Relaxed crystal structures

Ba3Re2O9 (R-3m), relaxed in r2SCAN:
{"group": "R-3m", "cell": {"a": 5.708, "c": 20.806}, "sites": [["Ba", "3a", 0, 0, 0], ["Ba", "6c", 0, 0, 0.211], ["Re", "6c", 0, 0, 0.3915], ["O", "9e", 0.5, 0, 0], ["O", "18h", 0.1755, 0.8245, 0.1039]]}

Ba7Ta6O21 (R-3m), relaxed in r2SCAN:
{"group": "R-3m", "cell": {"a": 5.795, "c": 49.706}, "sites": [["Ba", "3a", 0, 0, 0], ["Ba", "6c", 0, 0, 0.3818], ["Ba", "6c", 0, 0, 0.2351], ["Ba", "6c", 0, 0, 0.1505], ["Ta", "6c", 0, 0, 0.3098], ["Ta", "6c", 0, 0, 0.0718], ["Ta", "6c", 0, 0, 0.4554], ["O", "9e", 0.5, 0, 0], ["O", "18h", 0.8346, 0.1654, 0.0466], ["O", "18h", 0.1655, 0.8345, 0.0927], ["O", "18h", 0.4967, 0.5033, 0.1394]]}
